Relaxed structures from a DFT study of O3 adsorbed on Ge(100)-(2×1), with one H on each dimer atom

They can include metastable forms and reference structures, such as a clean host or a free molecule. Learned potentials proposed many of the starting structures, and made any amorphous part.

A slab (Ge56H24O3), relaxed in r2SCAN+rVV10 with the first 32 atoms held:
83
Lattice="11.3135 0 0 0 11.3135 0 0 0 28" pbc="T T F"
H 3.677 0.849 5.007
H 9.331 0.846 5
H 4.808 1.98 5.007
H 10.467 1.982 5
H 0.846 3.674 5
H 6.505 3.677 5.007
H 1.982 4.811 5
H 7.637 4.808 5.007
H 3.674 6.503 5
H 9.334 6.505 5.007
H 4.811 7.639 5
H 10.465 7.637 5.007
H 0.849 9.334 5.007
H 6.503 9.331 5
H 1.98 10.465 5.007
H 7.639 10.467 5
Ge 2.828 0 5.937
Ge 8.485 0 5.937
Ge 0 2.828 5.937
Ge 5.657 2.828 5.937
Ge 2.828 5.657 5.937
Ge 8.485 5.657 5.937
Ge 0 8.485 5.937
Ge 5.657 8.485 5.937
Ge 1.414 1.414 7.352
Ge 7.071 1.414 7.352
Ge 4.243 4.243 7.352
Ge 9.899 4.243 7.352
Ge 1.414 7.071 7.352
Ge 7.071 7.071 7.352
Ge 4.243 9.899 7.352
Ge 9.899 9.899 7.352
Ge 11.285 0.028 8.759
Ge 2.813 2.837 8.752
Ge 8.506 2.808 8.759
Ge 0.017 5.649 8.761
Ge 5.638 5.677 8.76
Ge 2.856 8.457 8.758
Ge 8.477 8.499 8.755
Ge 5.665 11.295 8.76
Ge 4.228 1.405 10.112
Ge 7.072 4.243 10.09
Ge 9.911 7.087 10.117
Ge 1.413 9.897 10.072
Ge 1.419 4.238 10.215
Ge 7.076 9.895 10.218
Ge 9.895 1.418 10.259
Ge 4.245 7.066 10.259
Ge 5.651 2.832 11.454
Ge 8.48 5.665 11.458
Ge 0.022 8.523 11.483
Ge 2.783 11.301 11.474
Ge 0.008 2.859 11.688
Ge 2.831 5.618 11.691
Ge 5.694 8.479 11.693
Ge 8.459 11.304 11.69
Ge 1.477 1.379 12.999
Ge 6.993 1.497 12.994
Ge 4.337 4.165 13.026
Ge 9.82 4.327 12.995
Ge 7.149 6.979 13.035
Ge 1.305 7.083 12.979
Ge 9.941 9.835 13.001
Ge 4.236 10.034 12.965
Ge 7.969 3.349 14.247
Ge 2.933 8.415 14.228
Ge 5.139 0.561 14.288
Ge 3.354 2.307 14.274
Ge 6.199 5.11 14.303
Ge 10.765 6.179 14.287
Ge 9.013 7.959 14.278
Ge 0.144 11.174 14.351
O 4.159 7.268 15.008
H 1.115 10.207 15.064
H 10.707 0.613 15.456
H 5.51 0.142 15.716
H 2.969 2.673 15.715
H 8.369 2.945 15.676
H 11.17 5.802 15.718
H 8.648 8.345 15.719
H 5.896 5.406 15.771
O 2.652 8.612 16.034
O 3.483 7.43 16.295

A slab (Ge56H24O3), relaxed in r2SCAN+rVV10 with the first 32 atoms held:
83
Lattice="11.3135 0 0 0 11.3135 0 0 0 28" pbc="T T F"
H 3.677 0.849 5.007
H 9.331 0.846 5
H 4.808 1.98 5.007
H 10.467 1.982 5
H 0.846 3.674 5
H 6.505 3.677 5.007
H 1.982 4.811 5
H 7.637 4.808 5.007
H 3.674 6.503 5
H 9.334 6.505 5.007
H 4.811 7.639 5
H 10.465 7.637 5.007
H 0.849 9.334 5.007
H 6.503 9.331 5
H 1.98 10.465 5.007
H 7.639 10.467 5
Ge 2.828 0 5.937
Ge 8.485 0 5.937
Ge 0 2.828 5.937
Ge 5.657 2.828 5.937
Ge 2.828 5.657 5.937
Ge 8.485 5.657 5.937
Ge 0 8.485 5.937
Ge 5.657 8.485 5.937
Ge 1.414 1.414 7.352
Ge 7.071 1.414 7.352
Ge 4.243 4.243 7.352
Ge 9.899 4.243 7.352
Ge 1.414 7.071 7.352
Ge 7.071 7.071 7.352
Ge 4.243 9.899 7.352
Ge 9.899 9.899 7.352
Ge 11.291 0.022 8.759
Ge 8.507 2.806 8.758
Ge 2.806 2.85 8.758
Ge 0.021 5.638 8.757
Ge 5.635 5.679 8.759
Ge 2.851 8.462 8.76
Ge 8.464 8.507 8.758
Ge 5.677 11.292 8.755
Ge 4.244 1.415 10.083
Ge 7.07 4.24 10.083
Ge 9.901 7.073 10.086
Ge 1.414 9.9 10.085
Ge 1.415 4.247 10.25
Ge 7.067 9.899 10.249
Ge 9.899 1.414 10.255
Ge 4.242 7.069 10.257
Ge 5.657 2.828 11.447
Ge 8.488 5.652 11.442
Ge 2.835 11.309 11.446
Ge 0.001 8.488 11.452
Ge 8.472 0.005 11.708
Ge 11.312 2.837 11.708
Ge 2.829 5.653 11.717
Ge 5.658 8.486 11.713
Ge 1.516 1.362 12.989
Ge 6.985 1.498 13.007
Ge 4.326 4.157 13.006
Ge 9.812 4.321 13.007
Ge 7.146 6.975 12.994
Ge 1.336 7.152 13.008
Ge 9.948 9.81 12.998
Ge 4.166 9.979 13.009
Ge 0.537 10.785 14.187
Ge 5.129 0.528 14.272
Ge 3.37 2.298 14.277
Ge 7.956 3.354 14.272
Ge 6.189 5.118 14.266
Ge 10.783 6.186 14.261
Ge 9.002 7.941 14.256
Ge 2.31 9.007 14.271
H 5.51 0.15 15.711
H 2.978 2.679 15.711
H 8.336 2.975 15.71
H 5.811 5.508 15.703
H 11.155 5.824 15.71
H 8.623 8.318 15.698
H 2.663 8.654 15.723
O 0.098 0.113 15.859
H 10.853 8.781 16.468
O 10.414 10.614 16.482
O 11.066 9.493 17.095

A slab (Ge56H24), relaxed in r2SCAN+rVV10 with the first 32 atoms held:
80
Lattice="11.3135 0 0 0 11.3135 0 0 0 28" pbc="T T F"
H 3.677 0.849 5.007
H 9.331 0.846 5
H 4.808 1.98 5.007
H 10.467 1.982 5
H 0.846 3.674 5
H 6.505 3.677 5.007
H 1.982 4.811 5
H 7.637 4.808 5.007
H 3.674 6.503 5
H 9.334 6.505 5.007
H 4.811 7.639 5
H 10.465 7.637 5.007
H 0.849 9.334 5.007
H 6.503 9.331 5
H 1.98 10.465 5.007
H 7.639 10.467 5
Ge 2.828 0 5.937
Ge 8.485 0 5.937
Ge 0 2.828 5.937
Ge 5.657 2.828 5.937
Ge 2.828 5.657 5.937
Ge 8.485 5.657 5.937
Ge 0 8.485 5.937
Ge 5.657 8.485 5.937
Ge 1.414 1.414 7.352
Ge 7.071 1.414 7.352
Ge 4.243 4.243 7.352
Ge 9.899 4.243 7.352
Ge 1.414 7.071 7.352
Ge 7.071 7.071 7.352
Ge 4.243 9.899 7.352
Ge 9.899 9.899 7.352
Ge 11.29 0.024 8.753
Ge 2.81 2.842 8.762
Ge 8.505 2.809 8.755
Ge 0.019 5.643 8.758
Ge 5.633 5.681 8.757
Ge 2.855 8.459 8.76
Ge 8.472 8.504 8.763
Ge 5.671 11.294 8.758
Ge 4.23 1.396 10.107
Ge 7.07 4.244 10.08
Ge 9.917 7.083 10.108
Ge 1.412 9.902 10.075
Ge 9.899 1.415 10.245
Ge 1.421 4.253 10.238
Ge 7.06 9.892 10.238
Ge 4.246 7.067 10.26
Ge 5.655 2.827 11.441
Ge 8.487 5.658 11.441
Ge 0.043 8.495 11.477
Ge 2.818 11.271 11.476
Ge 8.459 0.01 11.685
Ge 11.303 2.854 11.685
Ge 2.815 5.663 11.714
Ge 5.651 8.498 11.714
Ge 1.516 1.386 12.97
Ge 6.976 1.493 13.002
Ge 4.324 4.161 12.992
Ge 9.821 4.337 13.002
Ge 7.152 6.99 12.992
Ge 9.927 9.798 12.97
Ge 1.414 7.213 13.053
Ge 4.1 9.899 13.052
Ge 5.118 0.486 14.239
Ge 10.827 6.196 14.239
Ge 0.25 11.063 14.247
Ge 3.387 2.29 14.263
Ge 7.956 3.358 14.253
Ge 6.188 5.126 14.252
Ge 9.023 7.928 14.264
Ge 2.667 8.646 14.688
H 1.381 9.93 14.693
H 5.503 0.159 15.694
H 11.13 0.184 15.658
H 2.982 2.666 15.699
H 8.33 2.985 15.699
H 5.81 5.503 15.696
H 11.152 5.811 15.695
H 8.647 8.334 15.699
